Relaxed point defects in Cd2ZnTe3 (Cc)

Each is one defect in a periodic cell, named by the atoms that it adds and removes. Nearby atoms may have rearranged, and its site needn't be the most stable one. Unless it was free, the lattice is the bulk crystal's, which may come from another functional.

One Te vacancy (Cd16Te23Zn8, charge +2), relaxed in r2SCAN+rVV10:
47
Lattice="-6.4518 6.7711 7.3334 -6.4518 -6.7711 7.3334 9.1292 6.7711 7.3482" pbc="T T T"
Cd -1.587 -1.629 3.857
Te -5.215 1 6.324
Te -5.166 -3.193 6.479
Te -1.125 -1.097 6.511
Te -1.288 3.508 6.537
Te -5.017 5.579 6.502
Te 2.759 5.654 6.507
Cd -2.608 1.149 7.325
Cd 1.411 3.377 7.347
Zn -2.504 5.727 7.322
Zn 5.258 5.65 7.308
Te -6.408 -1.007 9.951
Te -2.563 5.711 9.973
Te 5.182 5.8 9.962
Te -2.602 -3.487 10.109
Te -2.445 1.136 10.123
Te -6.437 3.21 10.093
Te 1.306 3.222 10.143
Te 1.443 7.91 10.155
Zn -7.699 1.067 10.964
Zn 0.036 1.072 10.963
Cd -3.793 3.412 11.043
Cd 3.971 3.448 10.984
Cd 0.101 5.597 10.983
Cd -3.803 -1.124 11.058
Zn 3.902 7.836 11.055
Cd -8.043 -2.826 11.18
Zn -3.209 7.84 11.231
Te -7.709 1.007 13.619
Te -0.015 1.007 13.622
Te -3.864 7.781 13.706
Te -3.86 3.502 13.822
Te 0.162 5.656 13.802
Te -0.007 10.273 13.784
Cd 2.702 1.152 14.033
Cd -8.926 3.308 14.634
Cd -1.178 3.364 14.627
Cd 2.634 10.081 14.63
Cd -5.101 1.146 14.687
Zn -5.065 5.641 14.678
Zn 2.62 5.698 14.652
Cd -1.21 7.92 14.73
Te -5.126 5.772 17.319
Te -1.303 3.189 17.435
Te -1.083 7.896 17.532
Cd -6.356 3.458 18.306
Cd -2.499 5.592 18.33

One Te vacancy (Cd16Te23Zn8, charge -2), relaxed in r2SCAN+rVV10:
47
Lattice="-6.4518 6.7711 7.3334 -6.4518 -6.7711 7.3334 9.1292 6.7711 7.3482" pbc="T T T"
Te 0.115 1.161 2.772
Cd -1.191 -1.194 3.626
Cd -1.401 2.892 4.59
Te -5.285 -3.253 6.409
Te -5.09 0.913 6.387
Te 2.389 1.305 6.413
Te 2.638 5.503 6.435
Te -1.095 -1.19 6.458
Te -4.756 5.523 6.52
Cd -2.178 1.455 6.856
Cd -0.043 4.002 7.174
Cd -6.321 -5.76 7.259
Cd -2.593 -3.396 7.308
Cd -6.341 3.292 7.268
Zn 5.153 5.658 7.285
Zn -2.074 5.629 7.403
Zn -6.457 -1.11 7.512
Te -2.37 1.175 9.845
Te 1.221 3.278 9.907
Te 5.233 5.75 9.973
Te -2.619 -3.495 10.132
Te -6.429 3.17 10.098
Te -2.561 5.837 10.068
Te 1.472 7.887 10.124
Te -6.588 -1.3 10.187
Cd -3.849 -1.031 10.923
Zn 0.072 1.126 10.917
Cd 3.873 3.439 10.899
Zn -7.665 0.978 10.974
Cd -3.716 3.404 10.951
Cd 0.085 5.576 11.068
Zn 3.948 7.843 11.062
Zn -3.88 7.88 11.123
Te 0.089 0.941 13.606
Te -7.696 1.134 13.64
Te -3.74 3.547 13.798
Te 0.061 10.281 13.799
Te 0.177 5.7 13.893
Cd -5.004 1.144 14.588
Zn -5.01 5.767 14.581
Cd -1.391 7.964 14.636
Cd -1.058 3.293 14.729
Te -5.065 5.756 17.305
Te -1.085 7.913 17.482
Te -1.119 3.188 17.576
Cd -6.371 3.444 18.289
Cd -2.418 5.572 18.372

One Te vacancy (Cd16Te23Zn8, charge -3, atomic moments summing to 0.5 μB), relaxed in r2SCAN+rVV10:
47
Lattice="-6.4518 6.7711 7.3334 -6.4518 -6.7711 7.3334 9.1292 6.7711 7.3482" pbc="T T T"
Te 0.1 1.173 2.768
Cd -1.194 -1.169 3.639
Cd -1.266 3.219 4.508
Te -4.967 0.962 6.34
Te -5.27 -3.269 6.435
Te 2.394 1.277 6.44
Te -1.135 -1.147 6.467
Te 2.569 5.399 6.548
Te -4.76 5.519 6.476
Cd -1.963 1.608 6.888
Cd -6.315 3.269 7.244
Cd -0.204 3.866 7.237
Cd -6.317 -5.785 7.284
Cd -2.567 -3.389 7.312
Zn 5.119 5.63 7.295
Zn -6.389 -1.024 7.416
Zn -2.096 5.601 7.364
Te -2.419 1.085 9.952
Te 1.219 3.237 9.95
Te 5.229 5.732 9.979
Te -2.637 -3.513 10.149
Te -6.545 -1.203 10.072
Te -6.433 3.202 10.082
Te -2.595 5.841 10.069
Te 1.476 7.886 10.132
Cd -3.705 3.382 10.943
Cd 3.862 3.431 10.938
Zn -7.666 1.012 10.957
Zn 0.024 1.105 10.965
Cd 0.064 5.564 11.027
Zn 3.977 7.865 11.034
Cd -3.87 -1.074 11.057
Zn -3.908 7.858 11.146
Te 0.078 0.912 13.643
Te -7.706 1.126 13.628
Te -3.779 3.526 13.791
Te 0.068 10.268 13.805
Te 0.204 5.692 13.857
Cd -5.018 1.101 14.588
Zn -5.05 5.745 14.573
Cd -1.379 7.93 14.614
Cd -1.082 3.298 14.692
Te -5.086 5.75 17.305
Te -1.096 3.194 17.523
Te -1.092 7.913 17.469
Cd -6.388 3.434 18.293
Cd -2.423 5.55 18.324

One interstitial Te atom (Cd16Te25Zn8, charge -2), loosely relaxed in r2SCAN+rVV10:
49
Lattice="-6.4518 6.7711 7.3334 -6.4518 -6.7711 7.3334 9.1292 6.7711 7.3482" pbc="T T T"
Te 0.051 1.185 2.77
Cd -1.205 -1.173 3.67
Te -5.116 -3.234 6.427
Te -1.247 3.563 6.439
Te -4.844 5.765 6.409
Te -1.108 -1.173 6.505
Te -4.901 1.022 6.467
Te 2.834 5.606 6.504
Zn -2.222 5.982 6.962
Cd -6.228 3.43 7.094
Cd -6.373 -5.597 7.295
Cd 1.385 3.369 7.408
Zn 5.322 5.654 7.365
Cd -2.319 1.18 7.517
Te -0.824 7.084 8.806
Te -6.467 -0.898 9.833
Te -6.656 3.252 9.839
Te 5.29 5.813 10.022
Te -2.691 -3.609 10.122
Te 1.215 3.267 10.212
Te -2.454 1.131 10.314
Te -3.295 5.233 10.32
Zn -8.094 1.176 10.421
Te 1.878 7.873 10.829
Cd 0.079 10.024 10.876
Cd -7.561 -3.198 10.974
Cd -3.851 -1.221 10.971
Cd 3.913 3.554 10.974
Cd -0.521 5.388 10.969
Zn -3.929 7.658 10.984
Zn 0.068 1.055 11.069
Zn 4.376 8.035 11.183
Cd -4.363 2.969 11.448
Te -7.635 1.207 12.899
Te -3.923 7.795 13.634
Te 0.097 1.018 13.713
Te 0.21 5.641 13.715
Te 0.138 10.344 13.732
Te -3.924 3.34 14.164
Cd -1.216 7.967 14.373
Cd -8.83 3.114 14.568
Cd -1.151 3.385 14.648
Zn 2.755 5.703 14.559
Zn -5.07 5.667 14.696
Cd -4.728 0.929 15.349
Te -1.45 7.969 17.168
Te -5.219 5.709 17.35
Te -1.089 3.412 17.471
Cd -2.564 5.655 18.316

One interstitial Te atom (Cd16Te25Zn8, charge -1, atomic moments summing to 0.6 μB), loosely relaxed in r2SCAN+rVV10:
49
Lattice="-6.4518 6.7711 7.3334 -6.4518 -6.7711 7.3334 9.1292 6.7711 7.3482" pbc="T T T"
Te 0.193 1.077 2.71
Cd -1.228 -1.157 3.661
Te -1.276 3.449 6.256
Te -4.983 5.68 6.323
Te -5.129 -3.244 6.419
Te -5.051 0.997 6.37
Te -1.122 -1.201 6.471
Te 2.428 1.196 6.525
Te 2.753 5.711 6.52
Zn -2.404 5.755 6.708
Zn -6.348 -1.103 7.32
Cd -2.423 1.13 7.349
Zn 5.253 5.716 7.35
Cd 1.244 3.552 7.476
Te -1.316 6.597 8.847
Te -6.342 -0.979 9.926
Te -6.484 3.329 9.869
Te 5.276 5.785 10
Te -2.617 -3.575 10.144
Te -2.374 1.113 10.16
Te 1.313 3.273 10.252
Te 1.739 8.003 10.425
Zn -7.776 1.16 10.488
Cd -7.566 -3.346 10.793
Cd -3.742 -1.19 11.035
Zn 0.106 1.077 11.042
Cd 4.022 3.46 10.956
Cd 0.226 5.686 11.138
Zn 4.214 7.94 11.102
Cd -4.061 3.089 11.196
Zn -3.908 7.88 11.211
Te -2.787 5.537 11.307
Te -7.685 1.168 13.049
Te 0.068 1.033 13.679
Te 0.024 10.328 13.793
Te -4.047 3.299 14.044
Te 0.26 5.637 13.957
Cd 2.77 10.142 14.427
Cd -1.291 7.931 14.492
Cd 2.745 1.161 14.577
Cd -8.903 3.171 14.617
Cd -1.29 3.353 14.586
Zn -5.067 5.666 14.642
Cd -5.384 0.948 14.95
Te -5.165 5.751 17.31
Te -1.186 7.928 17.293
Te -1.134 3.299 17.414
Cd -2.499 5.621 18.205
Cd -6.377 3.416 18.315

Cd in place of one Te atom (Cd17Te23Zn8, charge +4), relaxed in r2SCAN+rVV10:
48
Lattice="-6.4518 6.7711 7.3334 -6.4518 -6.7711 7.3334 9.1292 6.7711 7.3482" pbc="T T T"
Te 0.142 1.074 2.745
Cd -1.332 -1.154 3.583
Te -5.258 1.055 6.236
Te -1.107 -1.192 6.385
Te -5.073 5.553 6.403
Te 2.737 5.74 6.428
Te -5.246 -3.248 6.478
Zn 5.256 5.706 7.246
Cd -2.89 0.535 7.487
Cd 2.058 3.315 7.48
Zn -2.87 6.237 7.451
Cd -1.254 3.461 9.469
Te -6.452 -0.941 9.913
Te 5.213 5.815 9.889
Te -2.503 -3.553 10.03
Te -2.556 5.852 10.015
Te -6.579 3.23 10.095
Te 1.526 7.996 10.094
Te -2.485 1.07 10.204
Te 1.406 3.229 10.199
Cd -7.703 -3.348 10.329
Zn -7.815 1.067 10.923
Cd -3.956 -1.428 11.027
Zn 0.13 0.939 11.046
Cd -4.026 3.489 11.041
Zn 4 7.846 10.951
Cd 4.309 3.513 11.103
Cd 0.257 5.798 11.096
Zn -3.953 8.135 11.086
Te -7.716 0.995 13.555
Te 0.053 1.026 13.642
Te -3.824 7.69 13.635
Te -3.867 3.543 13.793
Te 0.17 5.576 13.84
Te 0 10.31 13.78
Cd -9.005 3.309 14.541
Cd 2.701 1.089 14.581
Zn 2.668 5.726 14.598
Cd -1.144 7.909 14.583
Cd -5.147 1.218 14.656
Cd -1.231 3.292 14.669
Zn -5.132 5.653 14.692
Cd 2.631 10.095 14.676
Te -5.102 5.726 17.293
Te -1.13 7.929 17.395
Te -1.284 3.274 17.481
Cd -2.47 5.675 18.276
Cd -6.325 3.454 18.355

Cd in place of one Te atom (Cd17Te23Zn8, charge -4), relaxed in r2SCAN+rVV10:
48
Lattice="-6.4518 6.7711 7.3334 -6.4518 -6.7711 7.3334 9.1292 6.7711 7.3482" pbc="T T T"
Te -0.051 1.686 2.95
Te -5.102 0.998 6.1
Te -1.126 -1.156 6.247
Te -5.193 -3.259 6.385
Te -1.399 3.526 6.477
Te -5.15 5.613 6.515
Te 2.825 5.597 6.631
Cd -2.508 1.064 7.345
Cd -2.54 -3.294 7.403
Cd -6.35 3.174 7.419
Cd 1.255 3.357 7.368
Zn -2.638 5.634 7.441
Cd -6.419 -5.558 7.509
Zn 5.327 5.671 7.455
Cd -6.082 -0.223 9.558
Te -2.892 5.703 10.072
Te 5.511 5.777 10.058
Te 1.508 7.825 10.15
Te -2.539 -3.524 10.225
Te -2.363 0.927 10.203
Te -6.571 2.66 10.192
Te 1.28 3.343 10.186
Cd -6.954 5.57 10.429
Zn 4.134 7.907 10.827
Cd -7.226 -2.312 10.935
Cd -3.905 3.167 10.928
Cd 4.017 3.576 10.924
Cd -0.192 5.672 10.89
Zn 0.108 1.111 10.985
Zn -4.027 7.963 10.965
Cd 0.136 10.122 11.018
Cd -4.248 -1.341 11.153
Zn -8.036 0.239 11.218
Te 0.089 1.005 13.675
Te 0.12 5.625 13.678
Te -3.911 7.792 13.673
Te -7.882 1.016 13.829
Te -3.913 3.464 13.784
Te 0.075 10.245 13.85
Zn -5.193 5.652 14.641
Zn 2.645 5.679 14.63
Cd -5.179 1.079 14.66
Cd -1.221 3.341 14.675
Cd -1.239 7.865 14.688
Te -5.136 5.713 17.319
Te -1.043 3.294 17.453
Te -1.255 7.912 17.496
Cd -2.492 5.513 18.328

Cd in place of one Te atom (Cd17Te23Zn8, charge +3, atomic moments summing to 0.5 μB), relaxed in r2SCAN+rVV10:
48
Lattice="-6.4518 6.7711 7.3334 -6.4518 -6.7711 7.3334 9.1292 6.7711 7.3482" pbc="T T T"
Te 0.161 1.062 2.788
Cd -1.332 -1.166 3.62
Te -5.212 1.047 6.284
Te -1.102 -1.186 6.431
Te -5.041 5.543 6.442
Te 2.714 5.677 6.439
Te -5.255 -3.254 6.468
Zn 5.228 5.673 7.303
Cd 1.622 3.32 7.377
Cd -2.758 0.721 7.473
Zn -2.777 6.107 7.474
Cd -1.222 3.44 8.391
Te 5.2 5.772 9.946
Te -6.431 -0.938 9.96
Te -2.54 -3.519 10.069
Te -6.532 3.237 10.142
Te -2.526 5.746 10.054
Te -2.407 1.206 10.215
Te 1.294 3.262 10.202
Te 1.501 7.95 10.156
Cd -7.676 -3.352 10.386
Cd -3.836 -1.228 10.973
Zn -7.791 1.084 10.966
Cd 4.079 3.472 11.03
Zn 3.992 7.832 10.983
Zn -3.838 7.977 11.007
Zn 0.127 1.023 11.065
Cd -3.939 3.476 11.075
Cd 0.161 5.721 11.098
Te -7.699 1 13.614
Te -3.853 7.745 13.633
Te 0.051 0.993 13.686
Te -3.856 3.536 13.847
Te 0.009 10.306 13.79
Te 0.175 5.632 13.875
Cd 2.713 1.082 14.628
Cd -9.015 3.316 14.589
Zn 2.681 5.717 14.642
Cd -1.196 7.943 14.645
Cd -5.094 1.182 14.703
Cd -1.19 3.312 14.672
Zn -5.097 5.677 14.705
Cd 2.639 10.083 14.709
Te -5.109 5.759 17.328
Te -1.268 3.254 17.501
Te -1.121 7.929 17.455
Cd -6.342 3.455 18.336
Cd -2.469 5.657 18.301

Cd in place of one Te atom (Cd17Te23Zn8, charge -1, atomic moments summing to 0.5 μB), relaxed in r2SCAN+rVV10:
48
Lattice="-6.4518 6.7711 7.3334 -6.4518 -6.7711 7.3334 9.1292 6.7711 7.3482" pbc="T T T"
Cd -1.145 -0.937 2.911
Cd 0.37 1.465 3.136
Te -1.104 -1.049 6.075
Te -5.162 0.892 6.317
Te -1.355 3.591 6.532
Te -5.059 5.63 6.488
Te 2.675 5.598 6.482
Te -5.355 -3.572 6.789
Cd -2.553 -3.257 7.193
Cd -2.477 1.1 7.254
Cd -6.322 3.247 7.325
Zn -6.392 -1.218 7.359
Cd 1.306 3.313 7.398
Zn 5.135 5.649 7.398
Zn -2.576 5.752 7.404
Cd -6.866 -6.211 7.9
Te -6.458 -0.907 10.008
Te -2.479 -3.445 10.066
Te -2.439 1.132 10.094
Te -6.469 3.24 10.136
Te 5.115 5.637 10.068
Te -2.55 5.814 10.06
Te 1.309 3.233 10.224
Te 1.466 7.916 10.184
Cd -7.684 -3.225 11.004
Cd -3.828 -1.163 10.989
Zn 0.03 1.058 11.001
Cd -3.797 3.456 10.975
Zn 3.973 7.808 11.017
Zn -7.697 1.125 11.081
Cd 0.085 5.618 11.057
Zn -3.643 7.966 11.158
Cd 3.923 3.361 11.313
Te -0.064 0.969 13.669
Te -7.754 1.074 13.72
Te -3.872 3.538 13.807
Te -3.75 7.81 13.797
Te 0.209 5.627 13.883
Te 0.078 10.319 13.868
Zn -5.182 5.707 14.585
Cd -5.098 1.159 14.69
Cd -1.206 3.335 14.716
Cd -1.108 7.943 14.797
Te -5.135 5.779 17.277
Te -1.267 3.233 17.526
Te -1.075 7.936 17.606
Cd -2.5 5.622 18.34
Cd -6.317 3.481 18.386

Cd in place of one Te atom (Cd17Te23Zn8, charge -3, atomic moments summing to 0.5 μB), relaxed in r2SCAN+rVV10:
48
Lattice="-6.4518 6.7711 7.3334 -6.4518 -6.7711 7.3334 9.1292 6.7711 7.3482" pbc="T T T"
Te -0.02 1.518 2.962
Cd -0.856 -1.176 3.349
Te -5.063 1.111 6.052
Te -1.14 -1.144 6.344
Te -5.197 -3.258 6.408
Te -1.378 3.51 6.5
Te -5.114 5.636 6.516
Te 2.786 5.587 6.481
Zn -6.302 -0.977 7.164
Cd -2.542 -3.352 7.373
Cd -2.534 1.092 7.402
Cd -6.371 3.24 7.409
Cd 1.292 3.362 7.361
Zn -2.607 5.626 7.45
Zn 5.262 5.67 7.375
Cd -6.435 -5.58 7.502
Cd -6.205 -0.19 9.525
Te 5.372 5.755 10.007
Te -2.775 5.663 10.082
Te 1.559 7.857 10.123
Te -2.499 -3.648 10.183
Te -2.515 0.86 10.232
Te -6.613 2.858 10.193
Te 1.217 3.273 10.175
Zn 4.179 7.993 10.773
Cd -3.924 3.207 10.944
Cd 3.935 3.519 10.945
Cd -0.074 5.675 10.94
Cd -4.304 -1.591 10.972
Zn -0.011 1.065 11.007
Zn -3.988 7.851 10.981
Cd 0.161 10.132 11.011
Cd -7.15 -2.342 11.067
Zn -8.031 0.3 11.251
Te 0.068 1.01 13.684
Te 0.231 5.657 13.727
Te -3.886 7.781 13.681
Te -7.836 0.998 13.835
Te -3.88 3.488 13.798
Te 0.063 10.259 13.833
Cd -5.12 1.077 14.638
Cd -1.176 3.385 14.663
Zn -5.157 5.657 14.663
Cd -1.215 7.869 14.681
Te -5.149 5.735 17.335
Te -0.954 3.374 17.444
Te -1.236 7.929 17.497
Cd -2.492 5.545 18.324

Zn in place of one Te atom (Cd16Te23Zn9, charge +2), loosely relaxed in r2SCAN+rVV10:
48
Lattice="-6.4518 6.7711 7.3334 -6.4518 -6.7711 7.3334 9.1292 6.7711 7.3482" pbc="T T T"
Zn 0.778 2.055 2.436
Cd -1.561 -1.622 3.84
Te -5.205 1.009 6.324
Te -5.183 -3.206 6.485
Te -1.13 -1.092 6.5
Te -1.29 3.498 6.461
Te -5.049 5.613 6.531
Te 2.755 5.651 6.501
Cd -2.593 1.164 7.334
Zn -2.526 5.692 7.295
Zn 5.251 5.68 7.326
Cd 1.378 3.38 7.353
Te -6.426 -1.006 9.955
Te -2.589 5.735 9.953
Te 5.18 5.784 9.986
Te -2.603 -3.48 10.112
Te -2.414 1.154 10.138
Te -6.438 3.181 10.098
Te 1.285 3.244 10.155
Te 1.448 7.912 10.152
Cd -7.811 -3.169 11.022
Cd -3.812 -1.089 11.044
Zn -7.732 1.055 10.987
Zn 0.07 1.067 10.994
Cd -3.793 3.428 11.035
Cd 3.954 3.418 10.975
Cd 0.071 5.624 11.005
Zn -3.462 7.843 11.139
Zn 3.922 7.85 11.05
Te -7.727 0.995 13.631
Te 0.022 1.016 13.663
Te -3.896 7.792 13.677
Te -3.868 3.51 13.82
Te 0.159 5.644 13.818
Te -0.022 10.283 13.809
Cd 2.68 1.161 14.415
Cd -8.931 3.318 14.621
Cd 2.639 10.088 14.635
Cd -5.106 1.149 14.677
Cd -1.197 3.351 14.655
Zn -5.076 5.651 14.679
Zn 2.634 5.71 14.654
Cd -1.235 7.912 14.696
Te -5.113 5.757 17.328
Te -1.258 3.198 17.468
Te -1.103 7.887 17.508
Cd -6.326 3.45 18.345
Cd -2.48 5.589 18.36

Zn in place of one Te atom (Cd16Te23Zn9, charge +4), relaxed in r2SCAN+rVV10:
48
Lattice="-6.4518 6.7711 7.3334 -6.4518 -6.7711 7.3334 9.1292 6.7711 7.3482" pbc="T T T"
Te 0.151 1.135 2.674
Cd -1.268 -1.159 3.474
Cd -1.603 2.869 3.822
Te -5.131 1.099 6.188
Zn 0.152 5.653 6.153
Te -1.036 -1.125 6.296
Te -5.146 -3.319 6.353
Te -5.148 5.612 6.427
Te -1.313 3.534 6.509
Te 2.699 5.628 6.503
Cd -2.602 0.881 7.342
Zn -2.75 5.721 7.324
Cd -2.563 -3.147 7.362
Cd 1.488 3.116 7.397
Zn 5.539 5.725 7.431
Te -2.61 5.756 9.92
Te -6.492 3.209 10.011
Te 5.189 5.761 9.977
Te -2.584 -3.623 10.078
Te -2.449 1.245 10.077
Te 1.279 3.274 10.137
Te 1.435 7.867 10.145
Zn 0.07 1.088 10.885
Cd 3.976 3.386 10.87
Cd -0.014 5.612 10.947
Zn 3.948 7.9 10.873
Cd -3.887 3.5 10.956
Zn -3.874 7.793 10.966
Cd -3.186 -1.173 11.099
Zn -8.084 1.6 11.157
Te 0.009 1.02 13.531
Te -3.778 7.714 13.572
Te -7.746 1.05 13.682
Te -3.789 3.615 13.724
Te -0.04 10.327 13.676
Te 0.202 5.648 13.758
Zn 2.74 5.668 13.888
Cd 2.612 1.155 14.547
Cd -1.122 3.33 14.563
Zn -5.059 5.701 14.649
Cd -1.145 7.953 14.568
Cd 2.588 10.079 14.556
Cd -4.946 1.371 14.738
Te -1.347 3.311 17.349
Te -5.154 5.778 17.251
Te -1.154 7.829 17.374
Cd -6.332 3.443 18.2
Cd -2.577 5.619 18.337

Zn in place of one Te atom (Cd16Te23Zn9, charge -2), relaxed in r2SCAN+rVV10:
48
Lattice="-6.4518 6.7711 7.3334 -6.4518 -6.7711 7.3334 9.1292 6.7711 7.3482" pbc="T T T"
Cd -0.954 -0.996 2.948
Zn 0.437 1.18 3.22
Te -1.121 -1.106 6.148
Te -5.144 0.998 6.238
Te -1.348 3.549 6.17
Te 2.685 5.581 6.433
Te -5.329 -3.464 6.645
Te -5.183 5.867 6.655
Cd -2.556 -3.308 7.239
Cd -2.441 1.155 7.177
Zn -6.341 -1.119 7.279
Cd 1.22 3.302 7.283
Cd -6.314 3.362 7.263
Zn -2.613 5.621 7.273
Zn 5.149 5.661 7.366
Cd -7.123 -5.643 8.193
Te -6.426 -0.91 9.938
Te -2.417 1.121 10.036
Te 5.22 5.69 10.019
Te -2.521 5.756 9.976
Te -2.556 -3.58 10.096
Te -6.455 3.135 10.083
Te 1.325 3.24 10.131
Te 1.475 7.904 10.143
Cd -7.484 -3.492 10.361
Cd -3.791 -1.196 10.921
Cd -3.793 3.437 10.932
Zn 4.012 7.846 10.924
Zn 0.055 1.079 10.956
Cd 0.083 5.601 11.018
Zn -7.707 1.062 11.077
Cd 3.965 3.442 11.184
Zn -3.796 7.797 11.207
Te -0.101 1.005 13.625
Te -7.769 1.022 13.71
Te -3.919 3.54 13.769
Te 0.227 5.621 13.845
Te 0.062 10.308 13.839
Te -3.727 7.78 13.859
Cd -5.106 1.131 14.647
Zn -5.198 5.708 14.635
Cd -1.268 3.363 14.706
Cd -1.087 7.922 14.813
Te -5.122 5.747 17.324
Te -1.27 3.323 17.524
Te -1.081 7.912 17.615
Cd -6.379 3.441 18.343
Cd -2.52 5.646 18.524

Zn in place of one Te atom (Cd16Te23Zn9, charge +3, atomic moments summing to 0.5 μB), relaxed in r2SCAN+rVV10:
48
Lattice="-6.4518 6.7711 7.3334 -6.4518 -6.7711 7.3334 9.1292 6.7711 7.3482" pbc="T T T"
Te 0.176 1.12 2.705
Cd -1.285 -1.143 3.532
Cd -1.523 2.945 3.809
Te -5.107 1.098 6.222
Te -1.063 -1.136 6.35
Te -5.129 -3.323 6.383
Te -1.23 3.597 6.501
Te -5.091 5.622 6.455
Te 2.764 5.635 6.597
Cd -2.491 -3.301 7.333
Cd -2.514 1.024 7.316
Zn -2.664 5.712 7.342
Cd 1.493 3.218 7.419
Zn 5.386 5.707 7.375
Te -2.585 5.762 9.954
Te 5.175 5.765 9.979
Te -2.648 -3.516 10.105
Te -2.524 1.11 10.107
Te -6.457 3.246 10.051
Te 1.243 3.216 10.174
Te 1.424 7.934 10.184
Zn -0.002 1.028 10.941
Cd 3.95 3.393 10.898
Cd 0.038 5.622 10.94
Zn 3.947 7.909 10.908
Cd -3.805 3.454 10.978
Zn -3.815 7.837 10.98
Cd -3.816 -1.177 11.053
Zn -8.042 1.596 11.162
Zn -6.186 -1.172 12.509
Te 0.022 1.005 13.58
Te -3.796 7.753 13.604
Te -7.662 0.96 13.659
Te 0.001 10.324 13.727
Te -3.813 3.573 13.763
Te 0.209 5.643 13.773
Zn 2.754 5.671 13.925
Cd 2.627 1.146 14.575
Cd -1.139 3.325 14.576
Zn -5.058 5.702 14.643
Cd -1.157 7.952 14.572
Cd 2.629 10.092 14.589
Cd -4.97 1.269 14.75
Te -5.149 5.774 17.265
Te -1.312 3.318 17.38
Te -1.137 7.846 17.393
Cd -6.405 3.492 18.256
Cd -2.566 5.63 18.357

One interstitial Cd atom (Cd33Te48Zn16, charge +2), relaxed in r2SCAN+rVV10:
97
Lattice="5.1131 0 -14.6743 -15.581 0 -0.0148 -7.7905 13.5423 -0.0074" pbc="T T T"
Cd -17.031 12.327 -12.806
Te -10.461 5.77 -12.062
Te -6.629 12.528 -12.062
Te -2.684 5.746 -12.045
Te -14.283 12.543 -12.018
Te -10.388 1.209 -11.854
Te -2.557 1.154 -11.887
Te 1.134 3.239 -11.906
Te -6.601 3.271 -11.896
Te -14.217 7.865 -11.904
Te -6.464 7.912 -11.891
Te -10.487 9.976 -11.911
Te -2.731 9.968 -11.869
Zn -0.067 1.076 -11.007
Zn -7.808 1.16 -10.97
Cd -3.944 3.437 -10.984
Cd -11.88 3.645 -10.953
Cd -7.855 5.62 -10.984
Cd -0.076 5.619 -10.978
Zn -11.736 7.839 -11.01
Cd -7.829 10.203 -10.999
Zn -4.062 7.657 -10.943
Cd -15.541 10.105 -10.933
Cd -11.509 12.359 -10.922
Cd -4.094 12.394 -10.917
Te -7.869 1.014 -8.356
Te -0.085 1.008 -8.368
Te -11.756 7.773 -8.377
Te -3.966 7.775 -8.34
Te -11.779 3.512 -8.182
Te -3.994 3.523 -8.194
Te -15.513 5.621 -8.201
Te -7.724 5.632 -8.192
Te -15.686 10.291 -8.174
Te -7.899 10.295 -8.204
Te -19.417 12.393 -8.168
Te -11.644 12.395 -8.155
Zn -13.022 5.699 -7.359
Zn -16.913 12.471 -7.36
Zn -9.126 12.464 -7.367
Cd -13.049 1.148 -7.349
Cd -5.239 1.162 -7.323
Cd -9.102 3.339 -7.332
Cd -1.324 3.325 -7.343
Zn -5.239 5.673 -7.339
Cd -16.912 7.893 -7.331
Cd -9.131 7.913 -7.343
Cd -13.004 10.067 -7.334
Cd -5.24 10.081 -7.344
Te -13.041 5.765 -4.717
Te -5.253 5.75 -4.699
Te -16.936 12.532 -4.719
Te -9.201 12.524 -4.716
Te -5.119 1.138 -4.52
Te -12.898 1.156 -4.53
Te -9.179 3.244 -4.536
Te -1.383 3.247 -4.541
Te -16.8 7.905 -4.531
Te -9.006 7.903 -4.536
Te -13.078 10.013 -4.537
Te -5.255 9.99 -4.527
Cd -6.537 12.386 -3.939
Zn -10.395 1.071 -3.704
Zn -2.623 1.097 -3.697
Cd -6.508 3.438 -3.684
Cd -14.303 3.464 -3.715
Cd -10.418 5.625 -3.69
Cd -2.626 5.619 -3.682
Zn -14.303 7.842 -3.7
Zn -6.52 7.827 -3.703
Cd -18.161 10.216 -3.699
Cd -10.41 10.182 -3.702
Cd -14.31 12.393 -3.687
Te -10.402 1.033 -1.052
Te -2.653 1.01 -1.045
Te -6.494 7.74 -1.049
Te -14.316 7.781 -1.049
Te -21.95 12.415 -0.967
Te -6.554 3.526 -0.872
Te -14.303 3.565 -0.898
Te -18.061 5.624 -0.885
Te -10.272 5.64 -0.879
Te -18.225 10.285 -0.886
Te -10.474 10.299 -0.887
Te -14.173 12.401 -0.875
Cd -15.621 1.255 -0.104
Cd -7.823 9.996 -0.12
Zn -19.379 12.474 -0.079
Cd -7.773 1.144 -0.029
Cd -11.642 3.345 -0.028
Cd -3.883 3.342 -0.04
Zn -15.579 5.705 -0.041
Zn -7.793 5.681 -0.026
Cd -19.454 7.903 -0.039
Cd -11.691 7.902 -0.035
Cd -15.548 10.101 -0.046
Zn -11.688 12.469 -0.035
